Relaxed crystal structures

Ba5Sc2Ru2O13 (Cmcm), relaxed in r2SCAN:
{"group": "Cmcm", "cell": {"a": 5.757, "b": 37.815, "c": 5.755}, "sites": [["Ba", "4c", 0, 0.75, 0.25], ["Ba", "4c", 0, 0.8572, 0.25], ["Ba", "4c", 0, 0.6428, 0.25], ["Ba", "4c", 0, 0.9624, 0.25], ["Ba", "4c", 0, 0.5373, 0.25], ["Sc", "4c", 0, 0.1963, 0.25], ["Sc", "4c", 0, 0.4131, 0.25], ["Ru", "4c", 0, 0.304, 0.25], ["Ru", "4c", 0, 0.0881, 0.25], ["O", "4c", 0, 0.2518, 0.25], ["O", "4c", 0, 0.3556, 0.25], ["O", "4c", 0, 0.4671, 0.25], ["O", "4c", 0, 0.1403, 0.25], ["O", "4c", 0, 0.0357, 0.25], ["O", "16h", 0.2415, 0.3039, 0.0084], ["O", "16h", 0.2402, 0.0882, 0.0085]]}

Ba5Ti2Tc2O13 (Cmcm), relaxed in r2SCAN:
{"group": "Cmcm", "cell": {"a": 5.681, "b": 37.484, "c": 5.681}, "sites": [["Ba", "4c", 0, 0.75, 0.25], ["Ba", "4c", 0, 0.8567, 0.25], ["Ba", "4c", 0, 0.6433, 0.25], ["Ba", "4c", 0, 0.9621, 0.25], ["Ba", "4c", 0, 0.5379, 0.25], ["Ti", "4c", 0, 0.1964, 0.25], ["Ti", "4c", 0, 0.4121, 0.25], ["Tc", "4c", 0, 0.3037, 0.25], ["Tc", "4c", 0, 0.0886, 0.25], ["O", "4c", 0, 0.2494, 0.25], ["O", "4c", 0, 0.3576, 0.25], ["O", "4c", 0, 0.4636, 0.25], ["O", "4c", 0, 0.1435, 0.25], ["O", "4c", 0, 0.0349, 0.25], ["O", "16h", 0.2524, 0.3036, -0.0024], ["O", "16h", 0.2524, 0.0885, -0.0022]]}

Ba5Ti2Re2O13 (Cmcm), relaxed in r2SCAN:
{"group": "Cmcm", "cell": {"a": 5.683, "b": 37.534, "c": 5.683}, "sites": [["Ba", "4c", 0, 0.75, 0.25], ["Ba", "4c", 0, 0.8568, 0.25], ["Ba", "4c", 0, 0.6432, 0.25], ["Ba", "4c", 0, 0.9623, 0.25], ["Ba", "4c", 0, 0.5377, 0.25], ["Ti", "4c", 0, 0.1964, 0.25], ["Ti", "4c", 0, 0.412, 0.25], ["Re", "4c", 0, 0.3037, 0.25], ["Re", "4c", 0, 0.0887, 0.25], ["O", "4c", 0, 0.2496, 0.25], ["O", "4c", 0, 0.3574, 0.25], ["O", "4c", 0, 0.4637, 0.25], ["O", "4c", 0, 0.1433, 0.25], ["O", "4c", 0, 0.0348, 0.25], ["O", "16h", 0.2515, 0.3036, -0.0015], ["O", "16h", 0.2517, 0.0886, -0.0015]]}

Ba5Ti2Re2O13 (Cmcm), relaxed in HSE06:
{"group": "Cmcm", "cell": {"a": 5.673, "b": 37.362, "c": 5.672}, "sites": [["Ba", "4c", 0, 0.75, 0.25], ["Ba", "4c", 0, 0.8567, 0.25], ["Ba", "4c", 0, 0.6433, 0.25], ["Ba", "4c", 0, 0.9621, 0.25], ["Ba", "4c", 0, 0.538, 0.25], ["Ti", "4c", 0, 0.1965, 0.25], ["Ti", "4c", 0, 0.412, 0.25], ["Re", "4c", 0, 0.3037, 0.25], ["Re", "4c", 0, 0.0889, 0.25], ["O", "4c", 0, 0.2494, 0.25], ["O", "4c", 0, 0.3576, 0.25], ["O", "4c", 0, 0.4633, 0.25], ["O", "4c", 0, 0.1436, 0.25], ["O", "4c", 0, 0.0349, 0.25], ["O", "16h", 0.2528, 0.3036, -0.0028], ["O", "16h", 0.2529, 0.0886, -0.0026]]}

K2Ba3Ta2Re2O13 (Cmcm), relaxed in r2SCAN:
{"group": "Cmcm", "cell": {"a": 5.683, "b": 37.566, "c": 5.683}, "sites": [["Ba", "4c", 0, 0.75, 0.25], ["K", "4c", 0, 0.8569, 0.25], ["K", "4c", 0, 0.6432, 0.25], ["Ba", "4c", 0, 0.9626, 0.25], ["Ba", "4c", 0, 0.5375, 0.25], ["Ta", "4c", 0, 0.194, 0.25], ["Ta", "4c", 0, 0.4091, 0.25], ["Re", "4c", 0, 0.3042, 0.25], ["Re", "4c", 0, 0.0891, 0.25], ["O", "4c", 0, 0.2497, 0.25], ["O", "4c", 0, 0.3574, 0.25], ["O", "4c", 0, 0.4639, 0.25], ["O", "4c", 0, 0.1429, 0.25], ["O", "4c", 0, 0.035, 0.25], ["O", "16h", 0.2515, 0.3032, -0.0015], ["O", "16h", 0.2515, 0.0883, -0.0014]]}

K2Ba3Nb2Re2O13 (Cmcm), relaxed in r2SCAN:
{"group": "Cmcm", "cell": {"a": 5.682, "b": 37.548, "c": 5.682}, "sites": [["Ba", "4c", 0, 0.75, 0.25], ["K", "4c", 0, 0.8569, 0.25], ["K", "4c", 0, 0.6431, 0.25], ["Ba", "4c", 0, 0.9624, 0.25], ["Ba", "4c", 0, 0.5376, 0.25], ["Nb", "4c", 0, 0.1938, 0.25], ["Nb", "4c", 0, 0.4091, 0.25], ["Re", "4c", 0, 0.3043, 0.25], ["Re", "4c", 0, 0.0891, 0.25], ["O", "4c", 0, 0.2501, 0.25], ["O", "4c", 0, 0.3573, 0.25], ["O", "4c", 0, 0.4642, 0.25], ["O", "4c", 0, 0.1427, 0.25], ["O", "4c", 0, 0.0351, 0.25], ["O", "16h", 0.2503, 0.3033, -0.0003], ["O", "16h", 0.2501, 0.0884, -0.0001]]}

Ba5Ta2W2O13 (Cmcm), relaxed in r2SCAN:
{"group": "Cmcm", "cell": {"a": 5.774, "b": 37.964, "c": 5.774}, "sites": [["Ba", "4c", 0, 0.75, 0.25], ["Ba", "4c", 0, 0.8574, 0.25], ["Ba", "4c", 0, 0.6427, 0.25], ["Ba", "4c", 0, 0.9635, 0.25], ["Ba", "4c", 0, 0.537, 0.25], ["Ta", "4c", 0, 0.1962, 0.25], ["Ta", "4c", 0, 0.4117, 0.25], ["W", "4c", 0, 0.3037, 0.25], ["W", "4c", 0, 0.0878, 0.25], ["O", "4c", 0, 0.2494, 0.25], ["O", "4c", 0, 0.3584, 0.25], ["O", "4c", 0, 0.465, 0.25], ["O", "4c", 0, 0.1433, 0.25], ["O", "4c", 0, 0.0331, 0.25], ["O", "16h", 0.2533, 0.3038, -0.0033], ["O", "16h", 0.2546, 0.0882, -0.004]]}

K2Ba3Nb2Re2O13 (I4/mmm), relaxed in r2SCAN:
{"group": "I4/mmm", "cell": {"a": 4.011, "c": 37.551}, "sites": [["Ba", "2a", 0, 0, 0], ["K", "4e", 0, 0, 0.1047], ["Ba", "4e", 0, 0, 0.2126], ["Re", "4e", 0, 0, 0.4458], ["Nb", "4e", 0, 0, 0.3415], ["O", "2b", 0, 0, 0.5], ["O", "4e", 0, 0, 0.3926], ["O", "4e", 0, 0, 0.286], ["O", "8g", 0, 0.5, 0.0535], ["O", "8g", 0, 0.5, 0.1615]]}

K2Ba3Nb2Re2O13 (C2/m), relaxed in r2SCAN:
{"group": "C2/m", "cell": {"a": 13.313, "b": 5.932, "c": 17.745, "beta": 101.62}, "sites": [["Re", "2a", 0, 0, 0], ["Re", "2d", 0, 0.5, 0.5], ["Re", "4i", 0.5971, 0, 0.3864], ["Nb", "4i", 0.1562, 0, 0.1162], ["Nb", "4i", 0.6972, 0, 0.2647], ["Ba", "4i", 0.7838, 0, 0.0806], ["Ba", "4i", 0.3422, 0, 0.3075], ["Ba", "4i", 0.8506, 0, 0.4808], ["K", "4i", 0.4883, 0, 0.1039], ["K", "4i", 0.037, 0, 0.2825], ["O", "4i", 0.9883, 0, 0.107], ["O", "4i", 0.294, 0, 0.1147], ["O", "4i", 0.8343, 0, 0.2628], ["O", "4i", 0.5364, 0, 0.2757], ["O", "4i", 0.6542, 0, 0.5037], ["O", "8j", 0.117, 0.2268, 0.0276], ["O", "8j", 0.1651, 0.2474, 0.1925], ["O", "8j", 0.2019, 0.2853, 0.3569], ["O", "8j", 0.9958, 0.2707, 0.4149]]}

K2Ba3Nb2Re2O13 (Amm2), relaxed in r2SCAN:
{"group": "Amm2", "cell": {"a": 5.685, "b": 5.683, "c": 37.712}, "sites": [["K", "2a", 0, 0, 0], ["K", "2a", 0, 0, 0.1053], ["K", "2a", 0, 0, 0.4287], ["K", "2b", 0.5, 0, 0.8229], ["Ba", "2a", 0, 0, 0.2139], ["Ba", "2a", 0, 0, 0.3236], ["Ba", "2b", 0.5, 0, 0.5002], ["Ba", "2b", 0.5, 0, 0.6061], ["Ba", "2b", 0.5, 0, 0.7152], ["Ba", "2b", 0.5, 0, 0.9292], ["Nb", "2a", 0, 0, 0.5506], ["Nb", "2a", 0, 0, 0.6595], ["Nb", "2b", 0.5, 0, 0.2696], ["Nb", "2b", 0.5, 0, 0.3779], ["Re", "2a", 0, 0, 0.7698], ["Re", "2a", 0, 0, 0.8754], ["Re", "2b", 0.5, 0, 0.0536], ["Re", "2b", 0.5, 0, 0.1593], ["O", "2a", 0, 0, 0.5008], ["O", "2a", 0, 0, 0.6082], ["O", "2a", 0, 0, 0.7149], ["O", "2a", 0, 0, 0.8218], ["O", "2a", 0, 0, 0.9265], ["O", "2b", 0.5, 0, 0.0013], ["O", "2b", 0.5, 0, 0.1072], ["O", "2b", 0.5, 0, 0.2141], ["O", "2b", 0.5, 0, 0.3212], ["O", "2b", 0.5, 0, 0.4289], ["O", "8f", 0.2492, 0.2474, 0.2682], ["O", "8f", 0.2509, 0.2477, 0.661], ["O", "8f", 0.2521, 0.2493, 0.3756], ["O", "8f", 0.253, 0.2451, 0.5534]]}
